Relaxed crystal structures

CaPb3Cl4F4 (P4mm), relaxed in r2SCAN:
{"group": "P4mm", "cell": {"a": 4.056, "c": 14.32}, "sites": [["Ca", "1a", 0, 0, 0], ["Pb", "1a", 0, 0, 0.4987], ["Pb", "1b", 0.5, 0.5, 0.1925], ["Pb", "1b", 0.5, 0.5, 0.7092], ["Cl", "1a", 0, 0, 0.2663], ["Cl", "1a", 0, 0, 0.7854], ["Cl", "1b", 0.5, 0.5, 0.4212], ["Cl", "1b", 0.5, 0.5, 0.9257], ["F", "2c", 0.5, 0, 0.0868], ["F", "2c", 0.5, 0, 0.6029]]}

CaCl2F8 (P4/mcc), relaxed in PBE0:
{"group": "P4/mcc", "cell": {"a": 5.933, "c": 10.291}, "sites": [["Ca", "2a", 0, 0, 0.25], ["Cl", "4e", 0.5, 0, 0], ["F", "16n", 0.3162, 0.11, 0.1222]]}

CaCl2F12 (P4/nbm), relaxed in r2SCAN:
{"group": "P4/nbm", "origin": 2, "cell": {"a": 9.193, "c": 4.868}, "sites": [["Ca", "2a", 0.25, 0.25, 0], ["Cl", "4f", 0, 0, 0.5], ["F", "16n", 0.0575, 0.1445, 0.7383], ["F", "8m", 0.1178, 0.8822, 0.6557]]}

CaCl2F8 (P4/nbm), relaxed in r2SCAN:
{"group": "P4/nbm", "origin": 2, "cell": {"a": 8.826, "c": 4.76}, "sites": [["Ca", "2a", 0.25, 0.25, 0], ["Cl", "4f", 0, 0, 0.5], ["F", "16n", 0.0468, 0.1558, 0.7328]]}

CaClF3 (Amm2), relaxed in r2SCAN:
{"group": "Amm2", "cell": {"a": 6.684, "b": 3.568, "c": 7.227}, "sites": [["Ca", "2a", 0, 0, 0], ["F", "2a", 0, 0, 0.6901], ["F", "4c", 0.2184, 0, 0.3907], ["Cl", "2b", 0.5, 0, 0.3916]]}

Ca2PbCl6 (P-31m), relaxed in PBEsol:
{"group": "P-31m", "cell": {"a": 7.169, "c": 6.215}, "sites": [["Pb", "1a", 0, 0, 0], ["Ca", "2c", "1/3", "2/3", 0], ["Cl", "6k", 0.3491, 0, 0.2282]]}

Ca2PbCl6 (Pnnm), relaxed in PBEsol:
{"group": "Pnnm", "cell": {"a": 6.281, "b": 6.525, "c": 12.627}, "sites": [["Pb", "2a", 0, 0, 0], ["Ca", "4e", 0, 0, 0.3331], ["Cl", "4g", 0.2745, 0.3502, 0], ["Cl", "8h", 0.2636, 0.3334, 0.3254]]}

PbClF (P4/nmm), relaxed in PBEsol:
{"group": "P4/nmm", "origin": 2, "cell": {"a": 4.068, "c": 7.194}, "sites": [["Pb", "2c", 0.25, 0.25, 0.2074], ["Cl", "2c", 0.25, 0.25, 0.647], ["F", "2a", 0.75, 0.25, 0]]}
